Relaxed surfaces of ScHf5Pd16Si7 (I4mm)

Miller indices refer to the conventional cell with roughly a = 8.6 Å, c = 12.1 Å. A slab's termination, or an adsorbate's site, needn't be the most stable one. Unless it was free, the lattice is the bulk crystal's, which may come from another functional.

A (100) slab (15 Hf, 48 Pd, 3 Sc and 21 Si atoms), relaxed in r2SCAN with the first 29 atoms held:
87
Lattice="8.5726 0 0 0 12.1022 0 0 0 26.3673" pbc="T T F"
Pd 4.286 4.074 11.786
Pd 4.286 8.017 11.788
Hf 1.736 12.092 12.03
Hf 6.837 12.092 12.03
Pd 0 4.651 12.295
Pd 0 7.455 12.279
Si 2.14 3.02 12.435
Si 6.433 3.02 12.435
Si 2.146 9.071 12.441
Si 6.426 9.071 12.441
Pd 4.286 1.404 12.597
Pd 4.286 10.703 12.58
Hf 2.551 6.041 12.845
Hf 6.022 6.041 12.845
Pd 0 1.966 13.087
Pd 0 10.125 13.089
Si 0 0.001 14.581
Pd 2.302 1.404 14.581
Pd 6.271 1.404 14.581
Hf 4.286 3.631 14.581
Pd 1.492 4.074 14.581
Pd 7.081 4.074 14.581
Si 0 6.052 14.581
Pd 1.494 8.017 14.581
Pd 7.079 8.017 14.581
Sc 4.286 8.496 14.581
Pd 2.286 10.703 14.581
Pd 6.287 10.703 14.581
Si 4.286 12.085 14.581
Pd 0 1.808 7.575
Pd 0 10.289 7.582
Pd 4.286 1.378 8.033
Hf 2.364 6.042 8.04
Hf 6.209 6.042 8.04
Pd 4.286 10.728 8.027
Si 2.112 2.998 8.151
Si 6.461 2.998 8.151
Pd 0 4.543 8.212
Pd 0 7.557 8.245
Si 2.115 9.091 8.15
Si 6.458 9.091 8.15
Pd 4.286 4.125 8.643
Pd 4.286 7.974 8.642
Hf 1.816 12.099 8.59
Hf 6.757 12.099 8.59
Si 0 6.028 10.182
Si 4.286 0.003 10.252
Pd 2.794 1.981 10.308
Pd 5.779 1.981 10.308
Sc 0 2.432 10.286
Pd 2.008 4.643 10.309
Pd 6.564 4.643 10.309
Si 4.286 6.054 10.296
Pd 1.991 7.459 10.306
Pd 6.582 7.459 10.306
Hf 0 9.692 10.293
Pd 2.8 10.113 10.303
Pd 5.772 10.113 10.303
Pd 0 1.961 16.146
Pd 0 10.111 16.132
Hf 2.548 6.04 16.319
Hf 6.024 6.04 16.319
Pd 4.286 1.4 16.535
Pd 4.286 10.694 16.57
Si 2.158 3.051 16.743
Si 6.415 3.051 16.743
Si 2.197 9.054 16.719
Si 6.375 9.054 16.719
Pd 0 7.402 16.845
Pd 0 4.658 16.867
Hf 1.801 12.099 17.06
Hf 6.771 12.099 17.06
Pd 4.286 4.044 17.405
Pd 4.286 8.039 17.435
Si 4.286 0.005 18.722
Hf 0 9.413 18.724
Pd 2.698 1.905 18.813
Pd 5.875 1.905 18.813
Sc 0 2.702 18.83
Pd 2.042 4.716 18.787
Pd 6.53 4.716 18.787
Si 4.286 6.038 18.814
Pd 1.998 7.448 18.786
Pd 6.575 7.448 18.786
Pd 2.651 10.22 18.84
Pd 5.922 10.22 18.84
Si 0 6.048 18.967

A (112) slab (15 Hf, 48 Pd, 3 Sc and 21 Si atoms), relaxed in r2SCAN with the first 29 atoms held:
87
Lattice="8.5651 0 0 0 12.1235 0 0 0 26.3692" pbc="T T F"
Pd 0.028 1.976 11.783
Pd 0.028 10.147 11.783
Sc 2.578 6.062 12.026
Hf 6.05 6.062 12.022
Pd 4.307 1.403 12.28
Pd 4.307 10.72 12.28
Si 2.171 3.035 12.433
Si 6.45 3.031 12.437
Si 2.171 9.088 12.433
Si 6.45 9.093 12.437
Pd 0.018 4.647 12.588
Pd 0.018 7.476 12.588
Hf 6.866 0 12.836
Hf 1.74 0 12.865
Pd 4.314 4.087 13.082
Pd 4.314 8.037 13.082
Si 4.319 0 14.577
Pd 2.825 1.976 14.575
Pd 5.809 1.975 14.574
Hf 0.038 2.454 14.57
Pd 2.02 4.647 14.587
Pd 6.611 4.659 14.58
Si 0.043 6.062 14.565
Si 4.313 6.062 14.571
Pd 2.02 7.476 14.587
Pd 6.611 7.465 14.58
Hf 0.038 9.669 14.57
Pd 2.825 10.147 14.575
Pd 5.809 10.149 14.574
Pd 4.307 4.263 7.584
Pd 4.307 7.861 7.584
Sc 6.671 0 7.945
Pd 0.017 4.681 8.028
Pd 0.017 7.443 8.028
Hf 1.941 0 8.059
Si 2.184 3.052 8.151
Si 6.424 3.056 8.169
Si 2.184 9.071 8.151
Si 6.424 9.068 8.169
Pd 4.28 1.547 8.262
Pd 4.28 10.577 8.262
Hf 2.493 6.062 8.592
Hf 6.105 6.062 8.624
Pd 0.03 1.93 8.661
Pd 0.03 10.193 8.661
Si 4.322 0 10.173
Si 0.034 6.062 10.248
Si 8.556 0 10.277
Pd 2.312 1.41 10.32
Pd 6.303 1.416 10.289
Hf 4.313 3.624 10.29
Pd 1.516 4.074 10.305
Pd 7.11 4.073 10.313
Pd 1.516 8.049 10.305
Pd 7.11 8.051 10.313
Hf 4.313 8.499 10.29
Pd 2.312 10.713 10.32
Pd 6.303 10.707 10.289
Pd 4.322 4.073 16.125
Pd 4.322 8.05 16.125
Hf 1.773 0 16.309
Sc 6.87 0 16.307
Pd 0.033 4.662 16.55
Pd 0.033 7.462 16.55
Si 2.128 3.015 16.716
Si 6.511 2.999 16.715
Si 2.128 9.109 16.716
Si 6.511 9.125 16.715
Pd 4.31 1.375 16.843
Pd 4.31 10.749 16.843
Hf 2.546 6.062 17.078
Hf 6.091 6.062 17.083
Pd 0.043 2 17.42
Pd 0.043 10.123 17.42
Hf 4.328 3.359 18.722
Si 0.042 6.062 18.721
Hf 4.328 8.765 18.722
Si 0.037 0 18.804
Pd 2.316 1.371 18.785
Pd 6.33 1.378 18.785
Pd 1.668 4.16 18.826
Pd 6.981 4.159 18.827
Pd 1.668 7.964 18.826
Pd 6.981 7.965 18.827
Pd 6.33 10.746 18.785
Pd 2.316 10.753 18.785
Si 4.33 0 18.959

A (101) slab (10 Hf, 32 Pd, 2 Sc and 14 Si atoms), relaxed in r2SCAN with the first 22 atoms held:
58
Lattice="8.5651 0 0 4.275 7.4219 0 0 0 27.7155" pbc="T T F"
Si 8.579 2.48 11.806
Si 6.431 6.196 11.806
Si 10.71 6.19 11.807
Pd 0.003 0.002 12.863
Pd 7.085 4.096 12.945
Pd 10.069 4.095 12.943
Pd 8.574 6.681 12.943
Sc 2.563 1.481 13.22
Hf 6.035 1.484 13.217
Hf 4.297 4.489 13.217
Pd 8.568 2.312 14.495
Pd 6.28 6.27 14.495
Pd 10.871 6.284 14.497
Pd 4.299 2.485 15.222
Si 0.027 0.016 15.294
Si 4.298 0.013 15.299
Si 2.156 3.718 15.299
Si 6.435 3.719 15.305
Pd 8.578 4.959 15.379
Pd 2.005 1.159 16.128
Pd 6.596 1.153 16.116
Pd 4.291 5.14 16.116
Pd 6.509 3.763 7.73
Pd 10.635 3.766 7.718
Pd 8.571 7.336 7.718
Pd 0.005 0.003 8.146
Si 2.135 1.234 8.334
Si 6.443 1.242 8.33
Si 4.292 4.964 8.33
Si 8.569 4.953 8.251
Pd 4.287 2.478 8.431
Pd 8.576 2.617 9.115
Pd 6.548 6.125 9.115
Pd 10.589 6.121 9.119
Hf 4.3 0.462 10.386
Hf 2.546 3.496 10.386
Hf 6.021 3.48 10.41
Pd 1.504 0.869 10.681
Pd 7.086 0.867 10.678
Pd 8.568 4.953 10.701
Pd 4.288 5.708 10.678
Hf 8.576 2.93 17.385
Hf 6.819 5.969 17.385
Hf 10.326 5.969 17.388
Pd 4.31 0.774 17.625
Pd 2.822 3.348 17.625
Pd 5.784 3.343 17.663
Pd 0.01 0.006 17.771
Si 2.182 1.261 18.883
Si 6.431 1.285 18.906
Si 4.324 4.931 18.906
Pd 8.608 1.824 19.938
Pd 4.225 2.442 19.903
Pd 5.878 6.549 19.938
Pd 11.3 6.532 19.947
Hf 10.373 3.944 19.99
Hf 8.595 7.021 19.99
Sc 6.795 3.927 20.113

A (001) slab (10 Hf, 32 Pd, 2 Sc and 14 Si atoms), relaxed in r2SCAN with the first 22 atoms held:
58
Lattice="8.5726 0 0 0 8.5726 0 0 0 26.4911" pbc="T T F"
Pd 4.286 2.302 11.323
Pd 2.302 4.286 11.323
Pd 6.271 4.286 11.323
Pd 4.286 6.271 11.323
Pd 2.793 0 11.885
Pd 5.78 0 11.885
Pd 0 2.793 11.885
Pd 0 5.78 11.885
Sc 0 0 12.365
Si 2.14 2.14 12.94
Si 6.433 2.14 12.94
Si 2.14 6.433 12.94
Si 6.433 6.433 12.94
Hf 4.286 4.286 13.551
Pd 4.286 1.492 13.994
Pd 1.492 4.286 13.994
Pd 7.081 4.286 13.994
Pd 4.286 7.081 13.994
Pd 2.001 0 14.571
Pd 6.572 0 14.571
Pd 0 2.001 14.571
Pd 0 6.572 14.571
Hf 0 0 7.84
Pd 2.626 0 7.987
Pd 5.947 0 7.987
Pd 0 2.626 7.987
Pd 0 5.947 7.987
Pd 4.286 2.167 8.569
Pd 2.167 4.286 8.569
Pd 6.406 4.286 8.569
Pd 4.286 6.406 8.569
Si 4.286 4.286 9.777
Si 4.286 0 9.9
Hf 1.768 1.768 9.914
Hf 6.805 1.768 9.914
Si 0 4.286 9.9
Hf 1.768 6.805 9.914
Hf 6.805 6.805 9.914
Hf 2.547 2.547 15.878
Hf 6.026 2.547 15.878
Hf 2.547 6.026 15.878
Hf 6.026 6.026 15.878
Si 0 0 16.018
Si 4.286 0 16.011
Si 0 4.286 16.011
Pd 2.005 0 17.41
Pd 6.567 0 17.41
Pd 0 2.005 17.41
Pd 0 6.567 17.41
Pd 4.286 1.49 18.004
Pd 1.49 4.286 18.004
Pd 7.082 4.286 18.004
Pd 4.286 7.082 18.004
Sc 4.286 4.286 18.339
Si 2.135 2.135 18.668
Si 6.438 2.135 18.668
Si 2.135 6.438 18.668
Si 6.438 6.438 18.668

A (110) slab (10 Hf, 32 Pd, 2 Sc and 14 Si atoms), relaxed in r2SCAN with the first 22 atoms held:
58
Lattice="8.5651 0 0 -0.0151 8.5651 0 0 0 26.5515" pbc="T T F"
Pd 8.553 1.99 11.95
Pd 8.551 6.581 11.938
Pd 1.975 8.556 11.95
Pd 6.565 8.563 11.938
Pd 4.284 1.496 12.51
Pd 1.489 4.287 12.51
Pd 7.07 4.286 12.511
Pd 4.273 7.078 12.511
Hf 4.282 4.29 12.99
Si 2.141 2.145 13.562
Si 6.42 2.141 13.566
Si 2.129 6.423 13.566
Si 6.416 6.427 13.571
Hf 0.007 0.007 14.143
Pd 2.795 0.003 14.621
Pd 5.779 0.004 14.622
Pd -0.002 2.795 14.621
Pd -0.006 5.779 14.622
Pd 4.276 2.298 15.194
Pd 2.29 4.28 15.194
Pd 6.265 4.274 15.182
Pd 4.263 6.273 15.182
Si 2.142 2.146 7.83
Si 6.423 2.143 7.826
Si 2.131 6.427 7.826
Si 6.418 6.43 7.829
Hf 4.293 4.301 8.256
Pd 4.282 1.504 8.499
Pd 1.497 4.285 8.499
Pd 7.075 4.287 8.485
Pd 4.274 7.082 8.485
Pd 2.014 0.002 9.072
Pd 6.563 0.005 9.099
Pd -0.002 2.014 9.072
Pd -0.006 6.563 9.099
Si 0.018 0.018 10.467
Si 4.289 0.008 10.492
Si 0.001 4.289 10.492
Sc 2.538 2.543 10.626
Hf 6.031 2.545 10.626
Hf 2.534 6.036 10.626
Hf 6.003 6.013 10.622
Si 4.295 0.002 16.622
Hf 1.749 1.752 16.578
Hf 6.8 1.774 16.589
Si -0.006 4.295 16.622
Hf 1.762 6.803 16.589
Sc 6.767 6.779 16.594
Si 4.296 4.304 16.736
Pd 4.274 2.183 17.946
Pd 2.176 4.278 17.946
Pd 6.409 4.242 17.951
Pd 4.23 6.417 17.951
Pd 2.606 0.03 18.531
Pd 5.94 0.025 18.522
Pd 0.026 2.606 18.531
Pd 0.015 5.94 18.522
Hf 8.542 8.557 18.661

A (301) slab (20 Hf, 64 Pd, 4 Sc and 28 Si atoms), relaxed in r2SCAN with the first 43 atoms held:
116
Lattice="8.5726 0 0 4.2863 18.6525 0 0 0 26.0631" pbc="T T F"
Pd 2.793 11.721 11.126
Pd 5.78 11.721 11.126
Pd 4.286 17.954 11.063
Pd 4.286 5.489 11.189
Sc 8.573 12.188 11.236
Pd 8.573 4.829 11.537
Pd 6.572 14.335 11.743
Pd 10.573 14.335 11.743
Hf 2.551 3.323 11.764
Hf 6.022 3.323 11.764
Si 2.146 6.366 12.067
Si 6.426 6.366 12.067
Si 4.286 15.698 12.065
Si 8.573 15.68 12.061
Hf 6.837 9.399 12.361
Hf 10.308 9.399 12.361
Pd 6.588 17.063 12.387
Pd 10.557 17.063 12.387
Pd 4.286 7.921 12.577
Hf 4.286 0.579 12.899
Pd 8.573 7.242 12.94
Pd 1.492 1.01 13.001
Pd 7.081 1.01 13.001
Pd 4.286 13.431 13.062
Pd 4.286 10.645 13.237
Si 8.573 2.935 13.455
Si 6.433 12.256 13.451
Si 10.713 12.256 13.451
Pd 8.573 13.876 13.69
Pd 8.573 11.08 13.844
Pd 1.494 4.847 13.907
Pd 7.079 4.847 13.907
Sc 4.286 5.314 14.017
Pd 4.286 17.267 13.97
Pd 8.573 16.608 14.318
Pd 2.286 7.461 14.524
Pd 6.287 7.461 14.524
Hf 6.022 15.101 14.545
Hf 11.123 15.101 14.545
Si 4.286 8.806 14.842
Si 8.573 8.824 14.846
Si 6.426 18.144 14.848
Si 10.719 18.144 14.848
Pd 8.573 8.882 7.619
Pd 8.573 6.164 7.856
Si 2.172 7.41 7.993
Si 6.401 7.41 7.993
Si 8.573 16.744 8.15
Pd 4.286 6.175 8.202
Pd 4.286 8.966 8.151
Pd 8.573 12.191 8.422
Pd 6.967 18.55 8.427
Pd 10.178 18.55 8.427
Sc 8.573 0.604 8.589
Pd 4.286 11.648 8.784
Hf 6.73 10.23 9.013
Hf 10.416 10.23 9.013
Pd 1.998 2.583 9.067
Pd 6.575 2.583 9.067
Si 8.573 3.993 9.155
Si 4.286 3.956 9.291
Si 6.471 13.232 9.313
Si 10.675 13.232 9.313
Pd 2.018 5.292 9.576
Pd 6.554 5.292 9.576
Pd 8.573 14.76 9.618
Hf 6.146 16.271 9.721
Hf 10.999 16.271 9.721
Pd 4.286 14.19 9.998
Hf 8.573 7.479 10.145
Pd 4.286 1.667 10.215
Pd 2.797 7.889 10.266
Pd 5.776 7.889 10.266
Si 4.286 9.825 10.64
Pd 8.573 17.521 10.566
Si 2.172 0.516 10.694
Si 6.4 0.516 10.694
Pd 8.573 2.131 10.931
Hf 2.553 2.507 15.134
Hf 6.02 2.507 15.134
Pd 6.296 10.161 15.158
Pd 10.849 10.161 15.158
Pd 8.573 1.052 15.351
Hf 4.286 12.313 15.63
Pd 4.286 0.314 15.709
Pd 7.093 12.719 15.751
Pd 10.053 12.719 15.751
Pd 8.573 6.542 15.878
Pd 8.573 3.722 15.965
Si 2.182 5.325 16.208
Si 6.39 5.325 16.208
Si 8.573 14.728 16.246
Pd 4.286 7.034 16.547
Pd 4.286 4.237 16.685
Pd 7.008 16.55 16.73
Pd 10.137 16.55 16.73
Sc 4.286 17.246 16.763
Pd 8.573 10.375 16.919
Pd 2.044 0.624 17.207
Pd 6.528 0.624 17.207
Hf 6.734 8.246 17.17
Hf 10.411 8.246 17.17
Pd 4.286 9.807 17.161
Si 4.286 1.929 17.556
Si 6.375 11.182 17.626
Si 10.771 11.182 17.626
Si 8.573 1.888 17.699
Hf 6.077 14.173 17.682
Hf 11.068 14.173 17.682
Pd 2.007 3.276 17.838
Pd 6.566 3.276 17.838
Pd 8.573 13.046 18.068
Hf 8.573 5.244 18.225
Pd 4.286 12.3 18.412
Pd 2.564 6.019 18.497
Pd 6.009 6.019 18.497

A (213) slab (20 Hf, 64 Pd, 4 Sc and 28 Si atoms), relaxed in r2SCAN with the first 47 atoms held:
116
Lattice="8.5651 0 0 -4.275 18.6827 0 0 0 26.5104" pbc="T T F"
Pd -2.756 13.804 11.123
Pd 2.825 13.803 11.124
Pd 0.028 1.362 11.185
Hf 0.038 13.337 11.229
Pd 4.307 2.034 11.538
Pd -1.954 11.193 11.744
Pd 2.02 11.206 11.748
Hf 1.74 3.534 11.786
Hf 6.866 3.527 11.758
Si 2.171 0.481 12.061
Si 6.45 0.486 12.064
Si 0.043 9.824 12.051
Si 4.313 9.825 12.057
Pd 2.02 8.452 12.396
Pd 6.611 8.462 12.387
Sc -1.697 16.124 12.358
Hf 1.775 16.123 12.355
Pd 4.308 17.63 12.581
Hf 0.038 6.314 12.883
Pd 0.039 18.288 12.933
Pd 2.825 5.849 12.997
Pd 5.809 5.848 12.996
Pd 4.318 12.091 13.058
Pd 4.308 14.876 13.23
Si -2.104 13.271 13.448
Si 4.319 3.927 13.452
Si 2.175 13.268 13.453
Pd 0.032 11.648 13.673
Pd 0.039 14.444 13.839
Pd 2.825 2.002 13.903
Pd 5.809 2.004 13.902
Hf 0.038 1.536 14.008
Pd 4.318 8.244 13.964
Pd 0.032 8.916 14.317
Hf 2.591 10.409 14.537
Pd -2.255 18.088 14.527
Pd 2.336 18.075 14.523
Hf 6.03 10.416 14.565
Si 2.175 7.368 14.843
Si 6.461 7.363 14.84
Si 0.038 16.707 14.836
Si 4.333 16.706 14.83
Hf 1.775 4.322 15.134
Sc 6.868 4.323 15.137
Pd -2.255 15.334 15.175
Pd 2.336 15.344 15.166
Pd 4.308 5.829 15.36
Pd 0.028 16.641 7.623
Pd 4.309 0.68 7.842
Si -2.148 18.142 7.998
Si 2.211 18.136 7.986
Pd 0.022 0.695 8.201
Pd 4.314 16.58 8.151
Pd 1.721 6.949 8.436
Pd 6.866 7.034 8.423
Pd 0.031 13.396 8.412
Hf 4.304 6.233 8.696
Pd 4.306 13.894 8.779
Hf -1.819 15.311 9.019
Hf 1.862 15.325 9.046
Si 4.311 2.849 9.142
Pd 2.324 4.258 9.062
Pd 6.294 4.279 9.065
Si 0.028 2.913 9.29
Si -2.08 12.288 9.28
Si 2.132 12.305 9.295
Pd 2.297 1.555 9.57
Pd 6.32 1.561 9.57
Sc 2.472 9.283 9.687
Pd 0.012 10.915 9.74
Hf 6.174 9.281 9.756
Pd 4.316 11.37 10.032
Hf 0.039 18.075 10.133
Pd 0.028 5.218 10.193
Pd -2.758 17.641 10.27
Pd 2.833 17.652 10.265
Pd 0.026 8.045 10.39
Si 2.108 6.371 10.711
Si 6.512 6.358 10.702
Si 4.32 15.709 10.651
Pd 4.304 4.712 10.945
Pd 4.314 7.54 11.027
Hf 4.318 13.214 15.625
Pd 0.041 6.545 15.698
Pd -1.437 12.77 15.713
Pd 1.518 12.755 15.751
Pd 4.322 0.317 15.914
Pd 4.314 3.129 15.959
Si 2.13 1.507 16.209
Si 6.514 1.523 16.203
Si 0.066 10.786 16.274
Pd -4.243 18.551 16.368
Pd 0.046 2.653 16.69
Hf 4.327 8.284 16.688
Pd 1.618 8.934 16.718
Pd -1.53 8.958 16.738
Pd 0.05 15.185 16.909
Pd 2.291 6.217 17.212
Pd 6.351 6.24 17.203
Hf -1.802 17.308 17.198
Hf 1.886 17.308 17.205
Pd 4.323 15.832 17.253
Si 0.035 4.95 17.543
Si -2.125 14.309 17.576
Si 2.233 14.291 17.567
Si 4.333 4.961 17.709
Hf -2.468 11.327 17.663
Sc 2.54 11.296 17.759
Pd 2.331 3.564 17.859
Pd 6.324 3.566 17.857
Pd -0.05 12.549 18.043
Hf 4.331 1.664 18.26
Pd 4.349 13.272 18.367
Pd 1.695 0.876 18.512
Pd 6.959 0.881 18.509
Si 4.329 17.771 18.777

A (103) slab (15 Hf, 48 Pd, 3 Sc and 21 Si atoms), relaxed in r2SCAN with the first 34 atoms held:
87
Lattice="8.5726 0 0 4.2863 14.2115 0 0 0 27.1387" pbc="T T F"
Pd 8.573 8.944 11.456
Si 2.14 4.503 11.743
Si 6.433 4.503 11.743
Si 8.573 11.608 11.75
Pd 4.286 0.077 12.039
Pd 8.573 0.76 12.338
Pd 6.572 7.133 12.308
Pd 10.573 7.133 12.308
Pd 4.286 5.538 12.42
Hf 6.022 10.033 12.479
Hf 11.123 10.033 12.479
Hf 4.286 2.821 13.21
Pd 8.573 5.323 13.159
Pd 7.079 12.445 13.528
Pd 10.066 12.445 13.528
Si 2.14 0.619 13.571
Si 6.433 0.619 13.571
Pd 1.492 3.009 13.61
Pd 7.081 3.009 13.61
Si 4.286 7.73 13.575
Si 8.573 7.722 13.558
Pd 8.573 10.122 13.999
Sc 4.286 12.649 13.961
Hf 2.551 5.417 14.651
Hf 6.022 5.417 14.651
Pd 4.286 9.918 14.717
Pd 4.286 0.481 14.8
Pd 6.588 8.327 14.844
Pd 10.557 8.327 14.844
Pd 8.573 1.187 15.106
Si 8.573 3.851 15.4
Si 6.426 10.957 15.393
Si 10.719 10.957 15.393
Pd 8.573 6.532 15.689
Pd 8.573 2.049 7.642
Pd 4.286 2.631 7.833
Si 4.286 4.985 8.243
Si 6.434 12.314 8.396
Si 10.712 12.314 8.396
Pd 2.237 0.598 8.732
Pd 6.335 0.598 8.732
Pd 4.286 13.207 8.705
Hf 1.87 3.441 8.964
Hf 6.703 3.441 8.964
Pd 8.573 12.965 9.482
Hf 4.286 10.617 9.713
Si 4.286 1.232 9.814
Pd 2.757 6.01 9.801
Pd 5.816 6.01 9.801
Si 8.573 1.206 9.872
Pd 7.076 10.637 9.89
Pd 10.069 10.637 9.89
Si 6.455 8.346 10.052
Si 10.691 8.346 10.052
Sc 8.573 6.241 10.436
Pd 4.286 3.686 10.46
Pd 8.573 3.444 11.023
Pd 4.286 8.196 11.074
Hf 6.039 13.215 11.082
Hf 11.106 13.215 11.082
Pd 2.337 1.875 11.235
Pd 6.235 1.875 11.235
Pd 6.226 13.582 15.9
Pd 10.919 13.582 15.9
Hf 2.545 2.305 16.135
Hf 6.028 2.305 16.135
Pd 4.286 7.327 16.07
Pd 8.573 12.027 16.1
Hf 8.573 9.221 16.681
Pd 4.286 11.717 16.787
Si 6.49 7.128 17.112
Si 10.656 7.128 17.112
Pd 1.583 4.716 17.189
Pd 6.99 4.716 17.189
Si 8.573 0.031 17.323
Si 4.286 0.063 17.269
Sc 4.286 5 17.41
Pd 5.929 9.519 17.353
Pd 11.217 9.519 17.353
Pd 8.573 2.464 17.538
Hf 6.685 12.034 18.147
Hf 10.461 12.034 18.147
Pd 4.286 2.44 18.225
Pd 2.129 0.654 18.378
Pd 6.444 0.654 18.378
Pd 4.286 12.978 19.27
Pd 8.573 13.357 19.512

A (211) slab (15 Hf, 48 Pd, 3 Sc and 21 Si atoms), relaxed in r2SCAN with the first 34 atoms held:
87
Lattice="8.5651 0 0 4.2599 14.2059 0 0 0 27.1558" pbc="T T F"
Pd 4.263 10.242 11.451
Si 2.141 5.818 11.746
Si 6.42 5.816 11.752
Si 4.274 12.92 11.752
Pd 8.567 1.39 12.04
Pd 4.288 2.085 12.346
Pd 6.265 8.435 12.304
Pd 10.856 8.446 12.311
Pd 8.563 6.858 12.427
Sc 6.823 11.354 12.49
Hf 10.295 11.358 12.489
Hf 8.572 4.133 13.184
Pd 4.276 6.653 13.157
Pd 5.764 13.766 13.536
Pd 11.345 13.765 13.538
Si 2.144 1.943 13.579
Si 6.431 1.949 13.582
Pd 2.795 4.333 13.618
Pd 5.779 4.334 13.619
Si 4.287 9.058 13.574
Si 8.558 9.052 13.576
Pd 4.263 11.45 14.009
Hf 8.557 13.973 13.968
Hf 6.835 6.748 14.664
Hf 10.275 6.722 14.676
Pd 8.559 11.242 14.727
Pd 8.574 1.811 14.81
Pd 10.856 9.643 14.849
Pd 6.265 9.642 14.862
Pd 4.278 2.496 15.105
Si 4.289 5.174 15.406
Si 6.416 12.278 15.401
Si 10.695 12.276 15.407
Pd 4.276 7.85 15.695
Pd 4.331 3.339 7.65
Pd 8.466 3.773 7.862
Si 10.586 13.563 8.399
Pd 2.073 1.971 8.746
Pd 4.113 0.184 8.829
Pd 6.425 1.805 8.768
Sc 2.387 4.784 8.925
Hf 6.17 4.751 8.994
Pd 8.492 0.089 9.569
Si 8.537 2.532 9.832
Pd 6.917 7.266 9.791
Pd 10.17 7.259 9.827
Hf 8.58 11.851 9.752
Si 4.249 2.528 9.881
Pd 11.344 11.949 9.923
Pd 5.888 12.092 9.911
Si 10.742 9.614 10.018
Si 6.374 9.684 10.037
Pd 8.548 5.042 10.367
Hf 4.283 7.573 10.485
Hf 2.506 0.303 11.034
Pd 4.269 4.762 11.038
Hf 5.992 0.279 11.089
Pd 8.558 9.461 11.069
Pd 6.608 3.186 11.223
Pd 1.925 3.216 11.262
Pd 2.332 0.714 15.944
Pd 6.216 0.672 15.893
Hf 1.736 3.591 16.075
Sc 6.783 3.575 16.118
Pd 8.563 8.617 16.073
Pd 4.262 13.342 16.124
Hf 4.277 10.556 16.669
Pd 8.531 13.098 16.703
Si 6.373 8.392 17.106
Si 10.744 8.452 17.12
Pd 5.91 6.013 17.239
Pd 2.788 6.149 17.238
Si 8.563 1.381 17.281
Si 4.267 1.374 17.357
Hf 8.596 6.219 17.398
Pd 7.007 10.751 17.373
Pd 10.1 10.776 17.378
Pd 4.184 3.812 17.601
Hf 6.114 13.315 18.186
Hf 10.969 13.344 18.182
Pd 8.426 3.67 18.331
Pd 6.357 1.873 18.444
Pd 2.173 2.02 18.441
Si 2.055 4.511 18.759
Si 8.546 11.807 18.919
Pd 8.527 14.167 19.315
Pd 8.578 0.502 19.53

A (114) slab (20 Hf, 64 Pd, 4 Sc and 28 Si atoms), relaxed in r2SCAN with the first 44 atoms held:
116
Lattice="12.1235 0 0 6.0618 13.5497 0 0 0 26.6495" pbc="T T F"
Hf 12.124 11.33 11.238
Si 6.062 4.038 11.502
Si 12.124 4.046 11.498
Si 9.093 10.819 11.506
Si 15.154 10.819 11.506
Hf 6.062 10.298 11.753
Pd 4.086 5.456 11.972
Pd 8.038 5.456 11.972
Pd 7.465 12.902 12.034
Pd 16.782 12.902 12.034
Pd 10.709 6.216 12.238
Pd 13.538 6.216 12.238
Sc 6.062 1.073 12.339
Hf 8.516 8.102 12.849
Si 12.124 8.099 12.843
Hf 15.731 8.102 12.849
Pd 10.149 12.642 12.792
Pd 14.098 12.642 12.792
Si 3.035 1.33 12.854
Si 9.088 1.33 12.854
Pd 1.976 3.569 12.914
Pd 10.147 3.569 12.914
Hf 12.124 1.603 13.401
Pd 10.72 9.989 13.488
Pd 13.527 9.989 13.488
Pd 4.647 3.324 13.681
Pd 7.476 3.324 13.681
Pd 8.037 10.752 13.735
Pd 16.211 10.752 13.735
Hf 6.062 5.906 13.945
Si 3.031 5.395 14.213
Si 9.093 5.395 14.213
Si 6.062 12.164 14.209
Si 12.124 12.172 14.206
Hf 12.124 4.875 14.46
Pd 1.976 0.032 14.679
Pd 10.147 0.032 14.679
Pd 10.72 7.478 14.741
Pd 13.527 7.478 14.741
Pd 4.647 0.792 14.945
Pd 7.476 0.792 14.945
Sc 6.062 9.199 15.046
Pd 4.087 7.218 15.499
Pd 8.037 7.218 15.499
Pd 4.365 0.84 7.657
Pd 7.758 0.84 7.657
Pd 1.641 0.779 8.279
Pd 10.482 0.779 8.279
Hf 12.124 12.424 8.294
Si 3.063 2.717 8.807
Si 9.061 2.717 8.807
Hf 12.124 2.896 8.806
Si 6.062 9.546 9.023
Si 12.124 9.58 8.957
Hf 6.062 2.248 9.145
Pd 10.106 10.941 9.238
Pd 14.141 10.941 9.238
Pd 4.674 4.734 9.356
Pd 7.45 4.734 9.356
Pd 7.464 11.565 9.588
Pd 16.783 11.565 9.588
Sc 12.124 6.619 9.77
Si 6.062 13.522 9.949
Pd 10.21 4.547 9.96
Pd 14.037 4.547 9.96
Pd 4.06 8.901 10.117
Pd 8.063 8.901 10.117
Si 3.039 6.725 10.212
Si 9.085 6.725 10.212
Hf 9.649 13.527 10.151
Hf 14.598 13.527 10.151
Hf 6.062 6.972 10.62
Pd 1.385 1.868 10.865
Pd 10.739 1.868 10.865
Pd 10.701 8.722 10.912
Pd 13.546 8.722 10.912
Pd 4.063 2.621 11.047
Pd 8.061 2.621 11.047
Hf 2.451 2.654 15.477
Hf 9.673 2.654 15.477
Si 9.062 9.403 15.539
Si 15.185 9.403 15.539
Pd 10.116 11.687 15.646
Pd 14.131 11.687 15.646
Si 6.062 2.696 15.693
Hf 12.124 9.673 15.972
Pd 4.662 4.618 16.292
Pd 7.462 4.618 16.292
Pd 7.43 11.409 16.317
Pd 16.817 11.409 16.317
Pd 10.147 5.411 16.51
Pd 14.1 5.411 16.51
Hf 12.124 0.458 16.609
Si 6.062 6.766 16.839
Si 12.124 6.795 16.84
Si 3.037 0.039 17.008
Si 9.087 0.039 17.008
Hf 12.124 13.06 17.026
Pd 4.472 2.027 17.436
Pd 7.652 2.027 17.436
Pd 10.227 8.314 17.403
Pd 14.02 8.314 17.403
Sc 12.124 3.815 17.612
Pd 4.689 8.915 17.562
Pd 7.434 8.915 17.562
Si 2.956 3.882 18.003
Si 9.167 3.882 18.003
Hf 9.458 10.84 18.091
Hf 14.789 10.84 18.091
Pd 1.727 1.817 18.231
Pd 10.397 1.817 18.231
Si 6.062 10.787 18.34
Pd 7.525 12.691 18.762
Pd 16.722 12.691 18.762
Pd 10.438 13.126 19.046
Pd 13.809 13.126 19.046
